Relaxed point defects in Sn4ZrInGaO13 (C2/m)

Each is one defect in a periodic cell, named by the atoms that it adds and removes. Nearby atoms may have rearranged, and its site needn't be the most stable one. Unless it was free, the lattice is the bulk crystal's, which may come from another functional.

O in place of one Ga atom (Ga5In6O79Sn24Zr6, charge +1), loosely relaxed in r2SCAN:
120
Lattice="0 9.6237 0 -12.798 4.8119 0.1329 3.6899 4.8119 12.2977" pbc="T T T"
O -8.731 6.564 0.366
O -8.722 12.691 0.393
O -8.791 9.622 0.512
O -1.924 3.212 0.941
O -1.924 6.417 0.944
O -1.901 9.626 0.933
O -12.148 6.423 1.233
O -12.15 9.625 1.239
O -12.148 12.829 1.24
O -8.478 4.737 1.433
Ga -8.542 8.014 1.418
Ga -8.545 11.202 1.44
Sn -3.068 4.813 1.534
Sn -3.059 8.028 1.524
Sn -3.059 11.225 1.524
O -7.295 4.746 1.83
O -4.366 3.221 2.008
O -4.363 6.405 2.01
O -4.309 9.626 2.019
O -6.781 8.016 2.087
O -6.781 11.227 2.086
O -9.794 8.017 2.806
O -9.801 11.226 2.813
O -9.765 14.416 2.806
In -11.346 6.427 3.166
In -11.354 9.62 3.187
Sn -5.998 9.623 3.179
In -11.358 12.819 3.183
Sn -5.937 6.537 3.283
Sn -5.944 12.716 3.276
O -2.274 4.813 3.404
O -2.264 8.022 3.401
O -2.266 11.231 3.402
O 0.241 3.204 3.615
O 0.238 6.411 3.617
O 0.26 9.629 3.614
O -5.393 4.812 4.177
O -7.744 6.399 4.152
O -7.764 9.625 4.194
O -7.744 12.834 4.163
O -5.28 8.089 4.334
O -5.281 11.163 4.329
Zr -1.531 3.211 4.557
Zr -1.536 6.416 4.559
Zr -1.535 9.627 4.562
Sn -8.977 8.025 4.799
Sn -8.981 11.216 4.813
Sn -8.932 14.427 4.817
O -10.2 6.391 5.032
O -10.205 12.844 5.046
O -10.232 9.618 5.068
O -3.387 6.406 5.652
O -3.324 9.625 5.724
O -3.385 12.846 5.654
O -0.951 4.814 5.763
O -0.946 8.018 5.761
O -0.949 11.234 5.764
Sn -4.52 8.031 6.279
Sn -4.52 11.221 6.276
Sn -4.543 14.437 6.257
O -8.158 8.015 6.641
O -5.747 6.416 6.722
O -8.156 11.238 6.65
O -5.745 12.837 6.728
O -8.143 14.433 6.657
O -5.725 9.626 6.784
O 1.111 6.422 7.354
O 1.105 9.628 7.354
O 1.108 12.831 7.355
Sn -0.137 4.816 7.622
Sn -0.143 8.024 7.627
Sn -0.146 11.23 7.629
Zr -7.572 9.627 7.868
Zr -7.565 12.829 7.9
Zr -7.574 16.043 7.883
O -1.345 6.418 8.234
O -3.766 8.014 8.193
O -1.349 9.626 8.242
O -3.765 11.239 8.191
O -1.346 12.839 8.233
O -3.768 14.444 8.178
O -9.348 9.626 8.8
O -9.35 12.84 8.803
O -9.353 16.041 8.8
O -6.86 8.02 9.015
O -6.859 11.225 9.025
O -6.854 14.445 9.024
In 2.243 6.419 9.224
In 2.231 9.628 9.225
In 2.24 12.835 9.227
Sn -3.085 6.417 9.294
Sn -3.095 9.628 9.295
Sn -3.088 12.842 9.289
O 0.698 4.815 9.631
O 0.696 8.024 9.634
O 0.692 11.232 9.635
O -2.293 8.023 10.404
O -4.818 9.623 10.389
O -2.297 11.234 10.402
O -4.817 12.855 10.378
O -2.291 14.44 10.405
O -4.81 16.039 10.407
Sn -6.056 8.034 10.891
Sn -6.045 11.228 10.904
Sn -6.048 14.44 10.913
Ga -0.543 8.023 11.028
Ga -0.547 11.231 11.028
Ga -0.537 14.438 11.027
O 3.014 6.42 11.186
O 3.003 9.63 11.189
O 3.016 12.831 11.188
O -7.218 9.625 11.484
O -7.232 12.845 11.466
O -7.22 16.043 11.482
O -0.299 6.419 11.947
O -0.301 12.834 11.948
O -0.314 9.627 11.955
Sn 3.683 8.026 12.281
Sn 3.682 11.228 12.288
Sn -9.104 9.625 12.417

O in place of one Ga atom (Ga5In6O79Sn24Zr6, charge -1), loosely relaxed in r2SCAN:
120
Lattice="0 9.6237 0 -12.798 4.8119 0.1329 3.6899 4.8119 12.2977" pbc="T T T"
Sn -0.013 6.424 0.007
O -8.908 6.525 0.438
O -8.837 9.636 0.506
O -9.222 12.753 0.711
O -1.886 3.225 0.928
O -1.893 6.42 0.937
O -1.895 9.634 0.926
O -12.148 6.43 1.2
O -12.133 9.627 1.241
O -12.197 12.838 1.262
Ga -8.533 7.979 1.367
Sn -3.066 4.819 1.54
Sn -3.04 8.035 1.537
Ga -8.574 11.16 1.513
Sn -3.037 11.235 1.535
O -8.764 4.201 1.627
O -4.243 3.186 2.035
O -6.537 4.823 2.034
O -4.235 6.454 2.044
O -4.287 9.634 2.022
O -6.811 11.229 2.043
O -6.8 8.047 2.067
O -9.799 14.243 2.631
O -9.782 8.024 2.802
O -9.826 11.173 2.88
In -11.303 6.411 3.096
Sn -5.995 6.39 3.133
Sn -5.998 12.878 3.141
In -11.35 9.585 3.216
Sn -5.996 9.628 3.18
In -11.392 12.771 3.218
O -2.236 4.808 3.412
O -2.203 8.035 3.404
O -2.214 11.22 3.407
O 0.255 3.162 3.62
O 0.228 6.366 3.643
O 0.288 9.636 3.603
O -7.731 6.392 4.227
O -7.752 9.625 4.226
O -7.733 12.785 4.243
O -5.293 4.817 4.343
O -5.315 8.011 4.266
O -5.312 11.249 4.255
Zr -1.521 3.207 4.56
Zr -1.558 6.417 4.571
Zr -1.494 9.633 4.562
Sn -8.951 7.99 4.776
Sn -8.895 14.386 4.784
Sn -8.977 11.202 4.856
O -10.197 6.329 4.95
O -10.217 9.577 5.103
O -10.215 12.833 5.06
O -3.337 6.432 5.713
O -3.344 9.627 5.669
O -3.332 12.833 5.708
O -0.934 4.812 5.773
O -0.915 8.023 5.767
O -0.934 11.23 5.783
Sn -4.546 4.819 6.234
Sn -4.551 8.029 6.209
Sn -4.543 11.236 6.204
O -8.176 8.033 6.648
O -5.739 9.635 6.744
O -8.164 11.249 6.702
O -8.154 14.412 6.668
O -5.735 6.435 6.768
O -5.72 12.829 6.798
O 1.109 6.428 7.363
O 1.1 9.635 7.37
O 1.101 12.834 7.366
Sn -0.142 4.822 7.632
Sn -0.147 8.03 7.639
Sn -0.155 11.236 7.647
Zr -7.582 16.044 7.831
Zr -7.561 9.635 7.881
Zr -7.53 12.839 7.933
O -1.349 6.428 8.242
O -3.782 8.035 8.171
O -1.358 9.63 8.246
O -3.772 11.231 8.163
O -1.354 12.849 8.242
O -3.777 14.47 8.175
O -9.353 9.629 8.797
O -9.34 12.847 8.821
O -9.361 16.051 8.782
O -6.864 8.012 9.002
O -6.837 11.215 9.05
O -6.842 14.492 9.023
In 2.247 6.426 9.219
In 2.24 9.638 9.224
In 2.239 12.839 9.225
Sn -3.11 6.442 9.285
Sn -3.12 9.638 9.288
Sn -3.117 12.849 9.265
O 0.689 4.821 9.633
O 0.692 8.03 9.637
O 0.68 11.239 9.641
O -2.295 8.035 10.396
O -4.822 9.612 10.425
O -2.308 11.249 10.389
O -4.829 12.892 10.359
O -2.306 14.456 10.394
O -4.794 16.107 10.495
Sn -6.105 8.07 10.88
Sn -6.053 14.472 10.914
Ga -0.548 8.033 11.036
Ga -0.564 11.242 11.038
Sn -6.043 11.259 10.965
Ga -0.556 14.45 11.026
O 2.984 6.426 11.183
O 2.999 9.654 11.184
O 3.009 12.833 11.181
O -7.289 9.641 11.407
O -7.289 12.893 11.384
O -7.232 16.072 11.483
O -0.295 6.426 11.941
O -0.293 9.638 11.942
O -0.298 12.848 11.942
Sn 3.68 4.818 12.273
Sn -9.117 12.853 12.396

O in place of one Ga atom (Ga5In6O79Sn24Zr6, charge -3), loosely relaxed in r2SCAN:
120
Lattice="0 9.6237 0 -12.798 4.8119 0.1329 3.6899 4.8119 12.2977" pbc="T T T"
O -9.019 12.717 0.439
O -8.956 6.505 0.451
O -8.885 9.631 0.476
O -1.936 3.227 0.947
O -1.904 6.414 0.93
O -1.911 9.659 0.924
O -12.186 6.427 1.238
O -12.166 9.623 1.247
O -12.199 12.826 1.24
Ga -8.59 7.988 1.357
Ga -8.588 11.276 1.377
O -6.324 5.301 1.496
Sn -3.019 8.053 1.529
Sn -3.083 11.246 1.549
Sn -3.112 4.833 1.551
O -4.322 3.207 2.034
O -6.842 8.095 2.046
O -4.3 9.633 2.023
O -7.246 4.33 2.104
O -4.188 6.502 2.101
O -6.842 11.15 2.064
O -9.783 8.048 2.83
O -9.783 11.189 2.848
O -9.914 14.415 2.924
Sn -6.028 6.456 3.111
In -11.263 6.38 3.167
In -11.314 9.614 3.194
Sn -6.048 9.618 3.168
Sn -6.066 12.774 3.196
In -11.285 12.85 3.17
O -2.226 4.809 3.401
O -2.208 8.043 3.407
O -2.25 11.236 3.414
O 0.265 3.176 3.605
O 0.259 6.424 3.604
O 0.205 9.629 3.614
O -5.341 4.816 4.215
O -7.722 6.412 4.231
O -5.321 8.03 4.257
O -7.742 9.612 4.309
O -5.292 11.2 4.259
O -7.72 12.747 4.41
Zr -1.501 3.212 4.536
Zr -1.511 6.429 4.53
Zr -1.51 9.635 4.56
Sn -8.979 14.406 4.721
Sn -8.956 8.006 4.83
Sn -8.999 11.197 4.868
O -10.199 6.435 5.133
O -10.246 9.592 5.11
O -10.242 12.783 5.141
O -3.358 6.419 5.643
O -3.357 12.835 5.646
O -3.359 9.62 5.678
O -0.929 4.82 5.763
O -0.946 8.015 5.783
O -0.948 11.246 5.79
Sn -4.566 4.814 6.153
Sn -4.56 8.02 6.192
Sn -4.548 11.226 6.2
O -8.184 14.44 6.64
O -5.738 6.413 6.735
O -8.15 8.044 6.7
O -8.191 11.169 6.736
O -5.734 12.829 6.735
O -5.73 9.626 6.778
O 1.097 6.419 7.376
O 1.084 9.629 7.378
O 1.093 12.835 7.38
Sn -0.155 4.817 7.63
Sn -0.159 8.022 7.64
Sn -0.162 11.232 7.647
Zr -7.584 12.828 7.832
Zr -7.587 16.027 7.844
Zr -7.526 9.617 7.967
O -3.758 8.019 8.126
O -3.755 11.234 8.129
O -3.754 14.438 8.099
O -1.359 6.416 8.238
O -1.361 12.842 8.238
O -1.367 9.626 8.251
O -9.355 9.619 8.835
O -9.373 12.841 8.788
O -9.378 16.038 8.792
O -6.847 7.967 9.031
O -6.844 11.271 9.035
O -6.867 14.423 8.982
Sn -3.14 6.413 9.243
In 2.244 6.42 9.227
In 2.23 9.625 9.233
Sn -3.14 12.843 9.247
In 2.234 12.832 9.235
Sn -3.145 9.626 9.272
O 0.673 4.82 9.635
O 0.667 8.02 9.639
O 0.664 11.234 9.643
O -4.866 9.62 10.322
O -4.839 16.004 10.343
O -2.321 8.016 10.373
O -2.32 11.243 10.367
O -4.834 12.862 10.354
O -2.314 14.442 10.37
Sn -6.075 8.01 10.946
Sn -6.094 14.433 10.887
Ga -0.583 8.032 11.031
Sn -6.061 11.227 10.965
Ga -0.588 11.241 11.035
Ga -0.573 14.448 11.024
O 2.951 6.426 11.2
O 2.941 9.62 11.201
O 2.945 12.835 11.204
O -7.338 9.625 11.328
O -7.321 12.86 11.392
O -7.343 15.999 11.358
O -0.331 6.427 11.943
O -0.296 9.638 11.93
O -0.317 12.846 11.941
Sn 3.66 8.026 12.294
Sn 3.667 11.224 12.285
Sn -9.103 9.629 12.413

O in place of one Ga atom (Ga5In6O79Sn24Zr6, charge -2, atomic moments summing to 0.9 μB), loosely relaxed in r2SCAN:
120
Lattice="0 9.6237 0 -12.798 4.8119 0.1329 3.6899 4.8119 12.2977" pbc="T T T"
O -8.955 6.523 0.455
O -8.865 9.622 0.488
O -8.975 12.72 0.464
O -1.926 3.212 0.934
O -1.926 6.414 0.933
O -1.92 9.625 0.927
O -12.193 6.422 1.244
O -12.195 12.824 1.243
O -12.178 9.623 1.257
O -6.708 4.141 1.44
O -6.686 5.483 1.43
Ga -8.601 7.989 1.377
Ga -8.601 11.253 1.377
Sn -3.058 8.027 1.543
Sn -3.059 11.223 1.543
Sn -3.071 4.813 1.553
O -4.31 9.625 2.03
O -4.281 3.19 2.069
O -4.278 6.438 2.071
O -6.835 8.071 2.068
O -6.835 11.176 2.067
O -9.792 8.057 2.843
O -9.79 11.187 2.844
O -9.905 14.436 2.95
In -11.278 6.387 3.168
Sn -6.018 6.499 3.198
In -11.329 9.623 3.209
Sn -6.046 9.623 3.167
Sn -6.019 12.749 3.199
In -11.275 12.858 3.163
O -2.221 4.813 3.402
O -2.243 8.022 3.411
O -2.243 11.227 3.411
O 0.26 3.182 3.613
O 0.261 6.441 3.612
O 0.208 9.622 3.625
O -5.389 4.812 4.169
O -7.753 6.418 4.22
O -7.752 12.827 4.224
O -5.309 8.058 4.284
O -7.751 9.623 4.28
O -5.308 11.189 4.282
Zr -1.499 3.203 4.547
Zr -1.498 6.424 4.546
Zr -1.513 9.625 4.56
Sn -8.981 8.026 4.846
Sn -8.983 11.219 4.847
Sn -9.022 14.434 4.782
O -10.238 9.622 5.117
O -10.22 6.458 5.154
O -10.221 12.787 5.153
O -3.38 6.407 5.628
O -3.38 12.842 5.628
O -3.357 9.625 5.692
O -0.936 4.813 5.771
O -0.962 8.01 5.793
O -0.961 11.239 5.792
Sn -4.566 4.812 6.18
Sn -4.544 8.024 6.222
Sn -4.544 11.225 6.222
O -8.168 14.435 6.645
O -5.747 6.413 6.718
O -8.142 8.043 6.693
O -8.144 11.203 6.694
O -5.747 12.835 6.718
O -5.727 9.625 6.785
O 1.089 6.419 7.385
O 1.08 9.625 7.383
O 1.089 12.832 7.385
Sn -0.156 4.814 7.638
Sn -0.165 8.02 7.648
Sn -0.165 11.23 7.648
Zr -7.534 9.622 7.947
Zr -7.584 12.832 7.861
Zr -7.585 16.037 7.862
O -3.762 8.014 8.145
O -3.762 11.235 8.145
O -3.762 14.437 8.116
O -1.365 6.411 8.245
O -1.366 12.839 8.244
O -1.371 9.625 8.258
O -9.358 9.625 8.816
O -9.373 12.838 8.796
O -9.374 16.036 8.796
O -6.849 7.986 9.043
O -6.85 11.261 9.042
O -6.862 14.435 8.991
In 2.236 6.417 9.233
In 2.226 9.625 9.236
In 2.236 12.833 9.233
Sn -3.136 6.408 9.265
Sn -3.142 9.625 9.284
Sn -3.136 12.843 9.264
O 0.673 4.813 9.646
O 0.663 8.021 9.652
O 0.663 11.228 9.652
O -2.321 8.013 10.382
O -4.858 9.623 10.351
O -2.321 11.237 10.38
O -4.84 12.862 10.352
O -2.313 14.437 10.384
O -4.838 16.011 10.357
Sn -6.08 14.436 10.897
Sn -6.06 8.014 10.972
Ga -0.586 8.024 11.043
Sn -6.059 11.233 10.971
Ga -0.586 11.23 11.043
Ga -0.571 14.439 11.035
O 2.96 6.419 11.198
O 2.945 9.623 11.206
O 2.96 12.829 11.198
O -7.318 9.624 11.364
O -7.314 12.865 11.397
O -7.317 16.004 11.392
O -0.331 6.419 11.957
O -0.337 9.627 11.967
O -0.331 12.835 11.957
Sn 3.672 8.023 12.289
Sn 3.671 11.223 12.288
Sn -9.107 9.624 12.416

O in place of one Zr atom (Ga6In6O79Sn24Zr5, charge -2), loosely relaxed in r2SCAN:
120
Lattice="0 9.6237 0 -12.798 4.8119 0.1329 3.6899 4.8119 12.2977" pbc="T T T"
Sn -0.019 3.205 0.027
O -8.827 6.413 0.507
O -8.808 9.613 0.492
O -8.838 12.825 0.516
O -1.947 3.226 0.82
O -1.946 6.41 0.826
O -1.935 9.612 0.859
O -12.139 9.626 1.248
O -12.157 12.837 1.239
O -12.173 6.375 1.289
Ga -8.597 4.811 1.415
Ga -8.559 8.017 1.414
Ga -8.528 11.21 1.392
Sn -3.118 8.019 1.464
Sn -3.079 11.228 1.516
Sn -3.059 4.815 1.562
O -4.377 3.232 1.927
O -4.398 6.391 1.904
O -4.37 9.627 1.927
O -6.825 8.019 2.049
O -6.806 11.221 2.04
O -6.866 4.808 2.061
O -9.802 8.021 2.804
O -9.766 11.191 2.789
O -9.883 14.442 2.794
In -11.248 12.738 3.118
In -11.375 6.448 3.228
Sn -6.01 6.413 3.152
In -11.395 9.611 3.238
Sn -5.979 9.62 3.173
Sn -6.001 12.832 3.154
O -2.446 7.828 3.287
O -2.301 11.377 3.284
O -2.247 4.835 3.386
O 0.245 3.201 3.588
O 0.271 6.439 3.582
O 0.221 9.479 3.718
O -7.788 6.402 4.184
O -0.861 8.957 4.236
O -7.757 9.616 4.194
O -7.776 12.831 4.181
O -5.351 4.814 4.265
O -5.367 8.003 4.27
O -5.358 11.239 4.267
Zr -1.548 6.517 4.518
Zr -1.575 3.031 4.572
Sn -8.968 8.014 4.802
Sn -8.948 11.211 4.813
Sn -8.97 14.426 4.819
O -10.213 12.819 5.049
O -10.237 6.396 5.059
O -10.209 9.619 5.077
O -0.956 4.844 5.735
O -3.366 6.407 5.702
O -3.386 12.843 5.711
O -3.397 9.633 5.772
O -0.833 11.368 5.823
O -0.933 7.89 5.911
Sn -4.541 4.818 6.22
Sn -4.499 8.048 6.205
Sn -4.519 11.203 6.216
O -8.187 8.007 6.663
O -8.179 11.236 6.672
O -8.165 14.435 6.667
O -5.741 6.433 6.756
O -5.809 9.623 6.774
O -5.75 12.826 6.758
O 1.137 6.426 7.393
O 1.151 9.629 7.395
O 1.145 12.862 7.387
Sn -0.146 4.825 7.549
Sn -0.119 11.24 7.612
Sn -0.11 8.042 7.69
Zr -7.563 9.62 7.87
Zr -7.556 12.826 7.878
Zr -7.554 16.043 7.869
O -3.799 8.016 8.212
O -3.806 11.243 8.214
O -3.795 14.443 8.192
O -1.312 6.415 8.318
O -1.295 9.642 8.342
O -1.306 12.861 8.326
O -9.333 9.631 8.834
O -9.332 12.833 8.816
O -9.327 16.054 8.812
O -6.865 8.017 9.042
O -6.868 11.229 9.046
O -6.86 14.436 9.041
In 2.242 6.415 9.239
In 2.26 9.638 9.239
In 2.232 12.847 9.225
Sn -3.098 6.422 9.285
Sn -3.097 9.63 9.269
Sn -3.093 12.84 9.282
O 0.718 4.831 9.642
O 0.72 11.234 9.644
O 0.721 8.027 9.674
O -2.318 8.025 10.425
O -4.808 9.62 10.441
O -2.329 11.233 10.423
O -4.812 12.834 10.44
O -2.339 14.447 10.431
O -4.81 16.037 10.448
Sn -6.054 8.017 10.905
Sn -6.05 11.226 10.904
Sn -6.06 14.431 10.911
Ga -0.556 8.031 11.045
Ga -0.559 11.214 11.004
Ga -0.558 14.449 10.985
O 3.076 6.424 11.18
O 3.089 9.615 11.162
O 3.062 12.825 11.164
O -7.202 9.622 11.527
O -7.203 12.821 11.54
O -7.207 16.039 11.521
O -0.317 6.415 11.925
O -0.31 9.632 11.931
O -0.333 12.838 11.888
Sn 3.662 11.22 12.296
Sn 3.66 14.429 12.283

O in place of one Zr atom (Ga6In6O79Sn24Zr5, charge -4), loosely relaxed in r2SCAN:
120
Lattice="0 9.6237 0 -12.798 4.8119 0.1329 3.6899 4.8119 12.2977" pbc="T T T"
Sn -0.02 6.422 0.002
Sn -0.014 9.632 0.05
O -8.829 6.412 0.502
O -8.839 9.63 0.507
O -8.829 12.834 0.498
O -1.942 3.204 0.8
O -1.95 6.382 0.794
O -1.957 9.608 0.816
O -12.078 6.453 1.21
O -12.119 9.636 1.208
O -12.123 12.826 1.25
Ga -8.627 4.809 1.433
Ga -8.583 8.019 1.412
Ga -8.585 11.235 1.424
Sn -3.085 8.003 1.51
Sn -3.112 11.214 1.472
Sn -3.048 4.786 1.583
O -4.426 3.227 1.871
O -4.414 6.363 1.871
O -4.391 9.597 1.913
O -6.84 8.022 2.031
O -6.843 11.223 2.042
O -6.885 4.802 2.058
O -9.809 8.032 2.803
O -9.822 11.267 2.81
O -9.867 14.45 2.826
Sn -6.01 6.408 3.128
Sn -5.992 9.618 3.162
O -0.058 9.636 3.175
In -11.359 9.659 3.184
Sn -6.002 12.826 3.153
In -11.437 6.434 3.264
O -2.407 7.711 3.296
O -2.482 11.364 3.281
In -11.501 12.884 3.31
O -2.25 4.723 3.401
O 0.244 3.292 3.536
O 0.244 6.4 3.593
O -7.772 6.424 4.17
O -7.775 9.635 4.173
O -7.782 12.839 4.192
O -5.381 4.817 4.26
O -5.376 7.998 4.26
O -5.392 11.222 4.271
Zr -1.49 2.852 4.541
O -0.171 10.438 4.496
Zr -1.572 6.453 4.563
Sn -8.963 8.035 4.788
Sn -8.987 11.244 4.793
Sn -8.969 14.452 4.793
O -10.192 6.436 5.085
O -10.211 9.635 5.072
O -10.236 12.862 5.085
O -3.445 12.85 5.58
O -3.388 6.38 5.733
O -0.977 4.729 5.758
O -0.889 7.782 5.843
O -3.369 9.587 5.76
Sn -4.501 8.03 6.2
Sn -4.445 11.192 6.191
Sn -4.545 14.414 6.211
O -1.317 11.548 6.261
O -8.159 8.017 6.648
O -8.177 11.236 6.65
O -8.148 14.433 6.647
O -5.747 6.414 6.761
O -5.774 9.625 6.768
O -5.729 12.799 6.781
O 1.153 6.369 7.386
O 1.141 9.615 7.388
O 1.143 12.807 7.396
Sn -0.146 4.78 7.556
Sn -0.118 7.992 7.593
Sn -0.12 11.201 7.71
Zr -7.546 9.628 7.846
Zr -7.541 12.828 7.853
Zr -7.555 16.046 7.856
O -3.796 7.994 8.214
O -3.768 11.237 8.218
O -3.768 14.408 8.191
O -1.285 6.371 8.374
O -1.263 9.567 8.422
O -1.201 12.892 8.6
O -9.314 9.611 8.797
O -9.321 12.814 8.791
O -9.33 16.034 8.793
O -6.863 8.018 9.032
O -6.862 11.227 9.037
O -6.852 14.436 9.026
In 2.25 6.393 9.229
In 2.256 9.603 9.225
In 2.251 12.836 9.238
Sn -3.083 6.399 9.291
Sn -3.086 9.606 9.28
Sn -3.074 12.824 9.325
O 0.743 7.994 9.64
O 0.767 4.814 9.658
O 0.757 11.2 9.688
O -2.335 8 10.45
O -4.813 9.621 10.423
O -4.807 12.829 10.449
O -4.816 16.035 10.427
O -2.33 11.192 10.466
O -2.374 14.451 10.502
Sn -6.056 8.02 10.9
Sn -6.058 11.224 10.906
Sn -6.057 14.438 10.902
Ga -0.543 8.014 10.997
Ga -0.544 11.198 11.04
Ga -0.555 14.409 10.956
O 3.123 9.625 11.131
O 3.103 6.407 11.16
O 3.109 12.843 11.162
O -7.195 9.621 11.522
O -7.198 12.836 11.493
O -7.203 16.044 11.501
O -0.322 6.394 11.884
O -0.282 9.596 11.918
O -0.32 12.822 11.906
Sn 3.673 8.026 12.294

O in place of one Zr atom (Ga6In6O79Sn24Zr5, charge -1, atomic moments summing to 0.9 μB), loosely relaxed in r2SCAN:
120
Lattice="0 9.6237 0 -12.798 4.8119 0.1329 3.6899 4.8119 12.2977" pbc="T T T"
Sn -0.019 3.198 0.026
Sn -0.023 6.402 0.013
O -8.839 6.401 0.521
O -8.814 9.608 0.502
O -8.841 12.817 0.525
O -1.958 3.215 0.807
O -1.965 6.389 0.793
O -1.946 9.61 0.832
O -12.201 6.369 1.31
O -12.165 9.614 1.271
O -12.197 12.839 1.294
Ga -8.614 4.8 1.43
Ga -8.571 8.009 1.419
Ga -8.549 11.205 1.412
Sn -3.094 4.801 1.497
Sn -3.098 8.013 1.484
Sn -3.079 11.215 1.51
O -4.373 3.216 1.929
O -4.387 6.386 1.911
O -4.353 9.613 1.947
O -6.83 8.012 2.046
O -6.816 11.212 2.046
O -6.872 4.798 2.062
O -9.811 8.004 2.811
O -9.794 11.184 2.804
O -9.918 14.413 2.809
Sn -6.018 6.404 3.145
In -11.367 6.425 3.231
In -11.382 9.59 3.248
Sn -5.983 9.612 3.167
In -11.311 12.724 3.185
Sn -6.005 12.824 3.154
O -2.269 4.782 3.34
O -2.305 7.801 3.26
O -2.27 11.35 3.284
O 0.246 3.174 3.618
O 0.248 6.393 3.629
O 0.324 9.487 4.065
O -7.791 6.388 4.181
O -7.755 9.603 4.195
O -7.777 12.825 4.179
O -5.335 4.812 4.256
O -5.351 7.993 4.255
O -5.346 11.23 4.259
Zr -1.645 6.399 4.417
Zr -1.587 3.033 4.544
Sn -8.963 8.002 4.814
O -0.82 9.339 4.825
Sn -8.944 11.199 4.816
Sn -8.977 14.411 4.83
O -10.229 6.391 5.072
O -10.204 9.604 5.089
O -10.206 12.795 5.067
O -0.735 8.141 5.616
O -0.966 4.816 5.715
O -3.345 6.424 5.704
O -3.382 12.842 5.687
O -3.37 9.615 5.776
O -0.881 11.352 5.87
Sn -4.547 4.814 6.21
Sn -4.524 8.056 6.195
Sn -4.511 11.191 6.2
O -5.735 6.427 6.742
O -8.17 8.003 6.67
O -8.166 11.229 6.674
O -5.74 12.818 6.75
O -8.151 14.431 6.669
O -5.808 9.628 6.755
O 1.1 6.461 7.332
O 1.141 9.648 7.384
O 1.139 12.869 7.382
Sn -0.155 4.835 7.53
Sn -0.108 8.068 7.674
Sn -0.113 11.26 7.665
Zr -7.555 9.616 7.872
Zr -7.543 12.82 7.872
Zr -7.549 16.037 7.874
O -1.367 6.479 8.147
O -3.834 8.025 8.201
O -3.807 11.247 8.197
O -3.798 14.444 8.171
O -1.321 9.631 8.266
O -1.318 12.871 8.299
O -9.345 9.642 8.807
O -9.341 12.834 8.789
O -9.335 16.058 8.799
O -6.868 8.014 9.051
O -6.866 11.224 9.054
O -6.862 14.43 9.05
Sn -3.109 6.431 9.247
In 2.246 6.425 9.217
Sn -3.112 9.632 9.249
In 2.28 9.637 9.237
In 2.249 12.858 9.223
Sn -3.104 12.845 9.269
O 0.694 4.86 9.599
O 0.713 8.025 9.648
O 0.72 11.237 9.648
O -2.302 8.019 10.372
O -4.803 9.619 10.446
O -2.313 11.23 10.385
O -4.806 12.831 10.444
O -2.312 14.471 10.372
O -4.808 16.033 10.441
Sn -6.049 8.012 10.913
Sn -6.051 11.219 10.915
Sn -6.059 14.429 10.921
Ga -0.558 8.018 11.026
Ga -0.561 11.231 11.015
Ga -0.551 14.452 10.985
O 3.086 6.417 11.169
O 3.104 9.612 11.16
O 3.079 12.82 11.165
O -7.202 9.613 11.542
O -7.204 16.038 11.544
O -7.2 12.816 11.552
O -0.323 6.415 11.918
O -0.339 9.625 11.903
O -0.331 12.847 11.892
Sn 3.662 14.426 12.292
